Relaxed structures: Si0.125Ge0.875/Si on Ge(110)

Each layer is strained to the substrate's lattice, and an alloy is one quasirandom cell.

A superlattice of the two layers (Ge56Si72), relaxed in r2SCAN:
128
Lattice="7.9903 0 0 0 11.3 0 0 0 30.9782" pbc="T T T"
Ge 0.003 5.667 0.949
Si 0.003 0.039 0.99
Ge 3.992 0.018 0.952
Ge 1.992 4.216 0.962
Ge 5.998 4.216 0.96
Ge 3.992 5.658 0.958
Ge 1.964 9.907 0.964
Ge 6.025 9.906 0.962
Si 0.01 1.386 2.946
Ge 3.985 1.41 2.965
Ge 1.964 2.819 2.986
Ge 6.025 2.786 2.959
Ge 0.011 7.059 2.965
Ge 3.985 7.065 2.962
Ge 1.994 8.507 2.985
Ge 5.997 8.473 2.958
Si 1.989 4.223 4.946
Ge 6.002 4.223 4.942
Ge 0.029 5.624 4.947
Ge 3.967 5.618 4.943
Si 1.992 9.892 4.947
Ge 5.998 9.893 4.944
Ge 0.029 11.296 4.922
Ge 3.966 11.274 4.947
Ge 3.985 1.413 6.927
Ge 1.991 2.84 6.913
Ge 5.998 2.808 6.933
Ge 0.01 7.063 6.926
Ge 3.986 7.069 6.93
Ge 1.989 8.509 6.914
Ge 6.002 8.479 6.935
Ge 0.009 1.389 6.953
Si 0.005 0.025 8.944
Ge 3.99 0.005 8.924
Ge 1.993 4.231 8.926
Ge 5.997 4.23 8.926
Ge 3.99 5.648 8.925
Ge 0.005 5.655 8.923
Ge 1.965 9.918 8.927
Ge 6.025 9.917 8.928
Si 0.009 1.389 10.882
Ge 3.986 1.412 10.919
Ge 1.964 2.815 10.93
Ge 6.026 2.785 10.909
Ge 0.01 7.062 10.921
Ge 3.986 7.068 10.913
Ge 1.994 8.503 10.933
Ge 5.997 8.473 10.912
Ge 0.029 0.001 12.857
Si 1.99 4.22 12.89
Ge 6.002 4.22 12.893
Ge 0.03 5.626 12.902
Ge 3.967 5.616 12.89
Si 1.992 9.889 12.894
Ge 5.998 9.89 12.898
Ge 3.967 11.277 12.902
Ge 0.011 1.395 14.888
Ge 3.984 1.399 14.902
Ge 5.994 2.827 14.905
Ge 1.996 2.862 14.879
Ge 0.011 7.046 14.903
Ge 3.985 7.045 14.893
Ge 1.995 8.513 14.874
Ge 5.996 8.48 14.9
Si 1.998 4.272 16.837
Si 5.992 4.271 16.839
Si 0.002 5.621 16.846
Si 3.993 5.624 16.841
Si 1.999 9.918 16.836
Si 5.992 9.917 16.838
Si 0.003 11.27 16.833
Si 3.993 11.271 16.843
Si 3.996 1.434 18.707
Si 7.989 1.435 18.701
Si 1.998 2.806 18.701
Si 5.992 2.809 18.706
Si 3.996 7.085 18.707
Si 7.989 7.084 18.709
Si 1.997 8.455 18.702
Si 5.993 8.458 18.708
Si 1.997 4.255 20.586
Si 5.993 4.256 20.591
Si 0 5.634 20.59
Si 3.995 5.635 20.59
Si 1.997 9.906 20.585
Si 5.993 9.907 20.59
Si 0 11.286 20.587
Si 3.995 11.285 20.59
Si 0 1.43 22.477
Si 3.995 1.43 22.476
Si 1.997 2.81 22.475
Si 5.993 2.81 22.477
Si 0 7.08 22.476
Si 3.995 7.08 22.477
Si 1.997 8.461 22.474
Si 5.993 8.46 22.476
Si 1.997 4.254 24.364
Si 5.993 4.255 24.364
Si 0 5.635 24.363
Si 3.995 5.634 24.365
Si 1.997 9.905 24.364
Si 5.993 9.905 24.364
Si 0 11.287 24.369
Si 3.995 11.285 24.363
Si 3.995 1.431 26.249
Si 0 7.081 26.249
Si 5.993 8.459 26.249
Si 0 1.43 26.262
Si 1.998 2.811 26.254
Si 5.992 2.81 26.252
Si 3.995 7.081 26.251
Si 1.997 8.46 26.251
Si 1.997 4.259 28.14
Si 5.993 4.259 28.135
Si 0 5.632 28.131
Si 3.995 5.637 28.14
Si 1.998 9.909 28.136
Si 5.992 9.909 28.132
Si 3.995 11.281 28.131
Si 0 11.28 28.15
Si 3.996 1.446 29.993
Si 7.989 1.428 30.035
Si 1.994 2.788 30.002
Si 5.996 2.791 29.997
Si 3.996 7.106 30.007
Si 7.989 7.099 29.992
Si 1.991 8.455 30.008
Si 5.999 8.458 30.003
